Relaxed structures: Fm-3m RbCl(100) on P21/c TaON(11-1)

4 cells of RbCl(100) on 2 of TaON(11-1), with [001] along [101]; the film is strained by +0.3% and −3.6% in the plane and +0.6% along its normal. The learned potential PET-MAD placed the film on the substrate, for up to three pairs of terminations. DFT then relaxed up to 6 Å on each side of the interface, with the rest of the substrate held and the rest of the film rigid, and the same atoms of each slab alone.

The interface (24 Cl, 48 N, 48 O, 24 Rb and 48 Ta atoms), relaxed in r2SCAN+rVV10:
192
Lattice="6.5438 0 0 -0.3362 12.6887 0 0 0 50.4" pbc="T T F"
O 4.089 2.143 7.029
O 0.649 8.487 7.029
N 1.186 1.317 7.327
N 4.29 7.661 7.327
N 5.754 4.385 7.371
N 2.314 10.729 7.371
O 5.665 0.135 7.785
Ta 5.869 2.36 7.796
O 2.225 6.479 7.785
Ta 2.429 8.705 7.796
Ta 4.271 5.789 8.039
Ta 0.831 12.133 8.039
O 2.901 4.214 8.078
O 6.005 10.558 8.078
Ta 0.931 5.063 8.343
Ta 4.035 11.407 8.343
Ta 2.66 2.187 8.374
Ta 5.764 8.532 8.374
N 3.007 0.143 8.809
N 6.111 6.487 8.809
N 0.81 3.153 9.046
N 3.914 9.498 9.046
O 4.774 2.341 9.394
O 1.334 8.686 9.394
O 3.967 6.031 9.97
O 0.528 12.375 9.97
N 1.282 5.365 10.36
N 4.386 11.709 10.36
N 2.562 2.02 10.544
N 5.666 8.365 10.544
Ta 5.969 6.264 10.849
Ta 2.529 12.609 10.849
Ta 1.175 3.397 11.09
O 5.7 4.272 11.06
Ta 4.279 9.741 11.09
O 2.26 10.617 11.06
Ta 4.399 2.723 11.316
Ta 0.959 9.067 11.316
O 6.407 1.862 11.402
O 2.967 8.206 11.402
Ta 2.67 6.247 11.589
Ta 5.774 12.591 11.589
N 3.019 4.136 11.845
N 6.123 10.48 11.845
N 4.255 0.787 12.072
N 0.815 7.132 12.072
O 1.554 0.071 12.404
O 4.658 6.415 12.404
O 0.877 3.72 13.076
O 3.981 10.065 13.076
N 4.733 3.007 13.41
N 1.293 9.351 13.41
N 2.523 6.002 13.641
N 5.626 12.346 13.641
Ta 2.867 3.895 13.898
Ta 5.971 10.239 13.898
O 2.597 1.918 14.129
O 5.701 8.262 14.129
Ta 4.587 1.079 14.172
Ta 1.147 7.424 14.172
Ta 1.284 0.358 14.374
O 6.378 5.863 14.416
Ta 4.388 6.702 14.374
O 2.938 12.207 14.416
Ta 6.108 3.886 14.647
Ta 2.668 10.23 14.647
N 6.453 1.779 14.904
N 3.013 8.124 14.904
N 4.243 4.774 15.135
N 0.803 11.119 15.135
O 1.554 4.061 15.469
O 4.658 10.405 15.469
O 4.317 1.366 16.141
O 0.877 7.71 16.141
N 1.629 0.652 16.475
N 4.733 6.997 16.475
N 5.963 3.648 16.706
N 2.523 9.992 16.706
Ta 6.307 1.541 16.963
Ta 2.867 7.885 16.963
Ta 4.587 5.069 17.236
O 2.597 5.908 17.194
Ta 1.147 11.414 17.236
O 5.701 12.252 17.194
Ta 1.284 4.348 17.439
Ta 4.388 10.692 17.439
O 3.274 3.509 17.481
O -0.166 9.853 17.481
Ta 3.004 1.532 17.712
Ta 6.108 7.876 17.712
N -0.091 5.769 17.969
N 3.013 12.114 17.969
N 1.139 2.42 18.2
N 4.243 8.765 18.2
O 4.994 1.707 18.534
O 1.554 8.051 18.534
O 4.317 5.356 19.206
O 0.877 11.701 19.206
N 4.721 10.992 19.518
N 1.628 4.651 19.554
N 2.856 1.293 19.774
N 5.955 7.623 19.77
Ta 6.301 5.527 20.038
Ta 2.869 11.874 19.997
O 6.02 3.562 20.228
O 2.564 9.912 20.206
Ta 1.472 2.716 20.305
Ta 4.571 9.047 20.276
O 0.172 1.153 20.54
Ta 4.719 2.019 20.526
Ta 1.25 8.371 20.511
O 3.271 7.499 20.552
Ta 6.1 11.846 20.743
Ta 3.04 5.513 20.795
N -0.148 9.756 21.033
N 3.331 3.413 21.052
N 4.584 0.054 21.25
N 1.159 6.401 21.262
O 1.559 12.07 21.588
O 5.033 5.722 21.684
O 4.209 9.404 22.207
O 1.131 3.051 22.266
N 1.564 8.662 22.545
N 5.097 2.248 22.579
N 5.963 11.616 22.776
N 2.893 5.297 22.85
Ta 4.923 0.337 23.246
Ta 3.238 3.229 23.159
Ta 1.457 6.707 23.239
Ta 6.243 9.589 23.205
O 2.98 1.19 23.499
O 6.029 7.548 23.488
Ta 1.286 12.3 23.494
Ta 4.705 5.96 23.709
O 3.277 11.587 23.685
Ta 3.006 9.427 23.764
Ta 0.042 2.996 23.937
O 0.241 5.336 23.987
N 0.152 0.982 24.22
N 4.731 4.03 24.249
N 3.103 7.442 24.226
N 1.199 10.472 24.293
O 1.899 3.295 24.579
O 4.85 9.645 24.574
Cl 4.645 6.114 26.457
Cl 0.022 2.889 26.768
Rb 1.243 5.91 26.8
Rb 3.45 2.893 26.874
Cl 3.576 12.446 26.914
Rb 0.286 12.173 26.972
Rb 4.36 9.207 27.211
Cl 1.106 9.011 27.27
Cl 0.854 5.911 30.143
Rb 4.127 5.988 30.144
Rb 0.556 2.766 30.164
Cl 3.828 2.836 30.188
Cl 0.403 12.299 30.232
Rb 3.673 12.324 30.182
Rb 0.778 9.112 30.348
Cl 4.052 9.142 30.377
Cl 0.755 2.785 33.516
Rb 4.027 2.785 33.516
Rb 0.671 5.957 33.516
Cl 3.943 5.957 33.516
Cl 0.587 9.129 33.516
Rb 3.859 9.129 33.516
Rb 0.503 12.301 33.516
Cl 3.775 12.301 33.516
Rb 0.755 2.785 36.811
Cl 4.027 2.785 36.811
Cl 0.671 5.957 36.811
Rb 3.943 5.957 36.811
Rb 0.587 9.129 36.811
Cl 3.859 9.129 36.811
Cl 0.503 12.301 36.811
Rb 3.775 12.301 36.811
Cl 0.761 2.793 40.117
Rb 4.038 2.792 40.105
Rb 0.682 5.964 40.105
Cl 3.949 5.966 40.117
Cl 0.593 9.138 40.117
Rb 3.869 9.136 40.105
Rb 0.514 12.309 40.105
Cl 3.781 12.31 40.117
Rb 0.757 2.79 43.376
Cl 4.028 2.791 43.377
Cl 0.672 5.963 43.377
Rb 3.945 5.962 43.376
Rb 0.589 9.134 43.376
Cl 3.86 9.135 43.377
Cl 0.504 12.308 43.377
Rb 3.776 12.306 43.376

The strained slab of Fm-3m RbCl(100) alone (24 Cl and 24 Rb atoms), relaxed in r2SCAN+rVV10:
48
Lattice="6.5438 0 0 -0.3362 12.6887 0 0 0 30.24" pbc="T T F"
Cl 0.768 2.795 6.901
Rb 4.035 2.791 6.91
Rb 0.686 5.97 6.912
Cl 3.955 5.967 6.913
Cl 0.584 9.14 6.912
Rb 3.853 9.138 6.918
Rb 0.516 12.308 6.912
Cl 3.786 12.313 6.912
Rb 0.776 2.776 10.17
Cl 4.042 2.773 10.173
Rb 3.978 5.946 10.182
Cl 0.693 5.952 10.172
Rb 0.58 9.119 10.182
Cl 3.854 9.123 10.169
Cl 0.503 12.293 10.173
Rb 3.778 12.292 10.179
Cl 0.761 2.774 13.477
Rb 4.033 2.774 13.477
Rb 0.677 5.946 13.477
Cl 3.949 5.946 13.477
Cl 0.593 9.118 13.477
Rb 3.865 9.118 13.477
Rb 0.509 12.29 13.477
Cl 3.781 12.29 13.477
Rb 0.761 2.774 16.772
Cl 4.033 2.774 16.772
Cl 0.677 5.946 16.772
Rb 3.949 5.946 16.772
Rb 0.593 9.118 16.772
Cl 3.865 9.118 16.772
Cl 0.509 12.29 16.772
Rb 3.781 12.29 16.772
Cl 0.767 2.783 20.079
Rb 4.043 2.781 20.067
Rb 0.687 5.953 20.067
Cl 3.955 5.955 20.079
Cl 0.599 9.127 20.079
Rb 3.875 9.126 20.067
Rb 0.519 12.298 20.067
Cl 3.786 12.299 20.079
Rb 0.762 2.779 23.337
Cl 4.033 2.78 23.339
Cl 0.677 5.952 23.339
Rb 3.95 5.951 23.337
Rb 0.594 9.123 23.337
Cl 3.865 9.124 23.339
Cl 0.509 12.297 23.339
Rb 3.782 12.295 23.337
